Relaxed surfaces of Mg2SiO4 (Pnma)

Miller indices refer to the conventional cell with roughly a = 10.2 Å, b = 6.0 Å, c = 4.8 Å. A slab's termination, or an adsorbate's site, needn't be the most stable one. Unless it was free, the lattice is the bulk crystal's, which may come from another functional.

A (100) slab (8 Mg, 16 O and 4 Si atoms), relaxed in RPBE:
28
Lattice="4.841 0 0 0 6.1161 0 0 0 24.195" pbc="T T F"
Mg 4.621 4.587 7.646
O 3.813 0.174 7.743
O 3.813 2.884 7.743
Si 4.462 1.529 8.436
O 1.231 1.529 8.628
O 1.167 4.587 8.989
Mg 2.406 0.055 9.458
Mg 2.406 3.003 9.458
O 3.728 1.529 9.976
O 3.614 4.587 10.37
Si 0.401 4.587 10.518
O 1.097 3.268 11.227
O 1.097 5.907 11.227
Mg 0.026 1.529 11.741
Mg 2.447 4.587 12.454
O 3.518 0.209 12.968
O 3.518 2.849 12.968
Si 2.822 1.529 13.677
O 1.193 1.529 13.825
O 1.307 4.587 14.219
Mg 4.827 3.113 14.737
Mg 4.827 6.061 14.737
O 3.587 1.529 15.206
O 3.652 4.587 15.567
Si 2.042 4.587 15.759
Mg 2.2 1.529 16.549
O 1.393 3.232 16.452
O 1.393 5.942 16.452

A (100) slab with H added as an adsorbate (1 H, 16 Mg, 32 O and 8 Si atoms, net moment 1 μB), relaxed in RPBE with the first 34 atoms held:
57
Lattice="4.841 6.1161 0 -4.841 6.1161 0 0 0 24.195" pbc="T T F"
Mg -0.22 4.587 6.396
Mg -0.22 10.703 6.396
O -1.028 2.884 6.493
O -1.028 6.29 6.493
O 3.813 6.29 6.493
O -1.028 9 6.493
Si -0.379 1.529 7.186
Si -0.379 7.645 7.186
O -3.61 7.645 7.378
O 1.231 7.645 7.378
O 1.167 4.587 7.739
O 1.167 10.703 7.739
Mg -2.435 6.171 8.208
Mg 2.406 6.171 8.208
Mg -2.435 9.119 8.208
Mg 2.406 9.119 8.208
O -1.113 1.529 8.726
O -1.113 7.645 8.726
O -1.227 4.587 9.12
O 3.614 4.587 9.12
Si 0.401 4.587 9.268
Si 0.401 10.703 9.268
O 1.097 3.268 9.977
O -3.744 5.907 9.977
O 1.097 5.907 9.977
O 1.097 9.384 9.977
Mg 0.026 1.529 10.491
Mg 0.026 7.645 10.491
Mg -2.394 4.587 11.204
Mg 2.447 4.587 11.204
O -1.323 2.849 11.718
O -1.323 6.326 11.718
O 3.518 6.326 11.718
O -1.323 8.965 11.718
Si 2.82 7.635 12.435
Si -2.026 7.652 12.446
O 1.177 1.561 12.514
O 1.191 7.625 12.569
O -3.497 4.581 12.946
O 1.334 4.561 12.994
Mg -0.033 3.101 13.37
Mg -4.76 6.116 13.508
Mg -0.031 6.084 13.49
Mg 0.019 9.222 13.486
O 3.586 7.649 13.962
O -1.284 7.672 13.971
O -1.131 4.557 14.313
O -1.129 10.727 14.293
Si -2.757 4.602 14.486
Si 2.128 4.674 14.462
O -3.367 5.991 15.117
O 1.438 5.946 15.215
O 1.426 9.368 15.175
O 1.499 3.257 15.293
Mg 2.23 7.677 15.377
Mg -2.27 7.493 15.745
H 1.009 3.563 16.081

A (100) slab with H added as an adsorbate (1 H, 16 Mg, 32 O and 8 Si atoms, net moment 0.8 μB), relaxed in RPBE with the first 34 atoms held:
57
Lattice="4.841 6.1161 0 -4.841 6.1161 0 0 0 24.195" pbc="T T F"
Mg -0.22 4.587 6.396
Mg -0.22 10.703 6.396
O -1.028 2.884 6.493
O -1.028 6.29 6.493
O 3.813 6.29 6.493
O -1.028 9 6.493
Si -0.379 1.529 7.186
Si -0.379 7.645 7.186
O -3.61 7.645 7.378
O 1.231 7.645 7.378
O 1.167 4.587 7.739
O 1.167 10.703 7.739
Mg -2.435 6.171 8.208
Mg 2.406 6.171 8.208
Mg -2.435 9.119 8.208
Mg 2.406 9.119 8.208
O -1.113 1.529 8.726
O -1.113 7.645 8.726
O -1.227 4.587 9.12
O 3.614 4.587 9.12
Si 0.401 4.587 9.268
Si 0.401 10.703 9.268
O 1.097 3.268 9.977
O -3.744 5.907 9.977
O 1.097 5.907 9.977
O 1.097 9.384 9.977
Mg 0.026 1.529 10.491
Mg 0.026 7.645 10.491
Mg -2.394 4.587 11.204
Mg 2.447 4.587 11.204
O -1.323 2.849 11.718
O -1.323 6.326 11.718
O 3.518 6.326 11.718
O -1.323 8.965 11.718
Si -2.032 7.647 12.433
Si 2.809 7.643 12.433
O 1.174 1.557 12.495
O 1.174 7.617 12.496
O -3.584 4.587 12.909
O 1.387 4.587 13.035
Mg -4.771 6.165 13.402
Mg 0.07 9.125 13.403
Mg -0.018 3.083 13.492
Mg -0.019 6.091 13.491
O 3.544 7.624 13.963
O -1.297 7.666 13.963
O -1.196 4.587 14.241
Si -2.807 4.587 14.441
O -1.186 10.703 14.522
Si 1.922 4.587 14.624
O -3.472 5.952 15.098
O 1.369 9.339 15.098
O 1.372 3.187 15.236
O 1.372 5.986 15.237
H -0.732 10.704 15.391
Mg 2.293 7.683 15.549
Mg -2.546 7.607 15.551

A (100) slab with H added as an adsorbate (1 H, 16 Mg, 32 O and 8 Si atoms, net moment 1 μB), relaxed in RPBE with the first 34 atoms held:
57
Lattice="4.841 6.1161 0 -4.841 6.1161 0 0 0 24.195" pbc="T T F"
Mg -0.22 4.587 6.396
Mg -0.22 10.703 6.396
O -1.028 2.884 6.493
O -1.028 6.29 6.493
O 3.813 6.29 6.493
O -1.028 9 6.493
Si -0.379 1.529 7.186
Si -0.379 7.645 7.186
O -3.61 7.645 7.378
O 1.231 7.645 7.378
O 1.167 4.587 7.739
O 1.167 10.703 7.739
Mg -2.435 6.171 8.208
Mg 2.406 6.171 8.208
Mg -2.435 9.119 8.208
Mg 2.406 9.119 8.208
O -1.113 1.529 8.726
O -1.113 7.645 8.726
O -1.227 4.587 9.12
O 3.614 4.587 9.12
Si 0.401 4.587 9.268
Si 0.401 10.703 9.268
O 1.097 3.268 9.977
O -3.744 5.907 9.977
O 1.097 5.907 9.977
O 1.097 9.384 9.977
Mg 0.026 1.529 10.491
Mg 0.026 7.645 10.491
Mg -2.394 4.587 11.204
Mg 2.447 4.587 11.204
O -1.323 2.849 11.718
O -1.323 6.326 11.718
O 3.518 6.326 11.718
O -1.323 8.965 11.718
Si -2.023 7.646 12.432
Si 2.82 7.643 12.428
O 1.187 1.537 12.549
O 1.192 7.641 12.572
O -3.527 4.585 12.961
O 1.313 4.583 12.978
Mg -0.022 3.109 13.455
Mg -0.018 6.068 13.488
Mg -0.009 9.23 13.484
Mg 0.012 12.195 13.489
O -1.261 7.65 13.96
O 3.589 7.648 13.955
O -1.177 4.582 14.311
O -1.173 10.716 14.313
Si -2.79 4.59 14.501
Si 2.064 4.61 14.504
O 1.411 3.229 15.186
O 1.407 5.949 15.204
O -3.429 5.954 15.177
O 1.401 9.353 15.195
Mg 2.217 7.656 15.317
Mg -2.569 7.632 15.406
H 2.168 2.808 16.957

A (100) slab (16 Mg, 32 O and 8 Si atoms), relaxed in RPBE with the first 34 atoms held:
56
Lattice="4.841 6.1161 0 -4.841 6.1161 0 0 0 24.195" pbc="T T F"
Mg -0.22 4.587 6.396
Mg -0.22 10.703 6.396
O -1.028 2.884 6.493
O -1.028 6.29 6.493
O 3.813 6.29 6.493
O -1.028 9 6.493
Si -0.379 1.529 7.186
Si -0.379 7.645 7.186
O -3.61 7.645 7.378
O 1.231 7.645 7.378
O 1.167 4.587 7.739
O 1.167 10.703 7.739
Mg -2.435 6.171 8.208
Mg 2.406 6.171 8.208
Mg -2.435 9.119 8.208
Mg 2.406 9.119 8.208
O -1.113 1.529 8.726
O -1.113 7.645 8.726
O -1.227 4.587 9.12
O 3.614 4.587 9.12
Si 0.401 4.587 9.268
Si 0.401 10.703 9.268
O 1.097 3.268 9.977
O -3.744 5.907 9.977
O 1.097 5.907 9.977
O 1.097 9.384 9.977
Mg 0.026 1.529 10.491
Mg 0.026 7.645 10.491
Mg -2.394 4.587 11.204
Mg 2.447 4.587 11.204
O -1.323 2.849 11.718
O -1.323 6.326 11.718
O 3.518 6.326 11.718
O -1.323 8.965 11.718
Si -2.019 7.645 12.429
Si 2.822 7.645 12.429
O 1.194 1.528 12.577
O 1.194 7.644 12.578
O -3.534 4.586 12.97
O 1.308 4.587 12.97
Mg -0.014 3.112 13.489
Mg -0.014 6.06 13.487
Mg -0.013 9.227 13.491
Mg -0.014 12.177 13.489
O -1.254 7.644 13.958
O 3.588 7.644 13.957
O -1.189 4.586 14.317
O -1.189 10.705 14.318
Si -2.799 4.586 14.511
Si 2.042 4.588 14.51
O 1.398 3.23 15.201
O -3.447 5.941 15.204
O 1.39 5.941 15.204
O 1.394 9.346 15.204
Mg -2.639 7.642 15.305
Mg 2.202 7.643 15.305
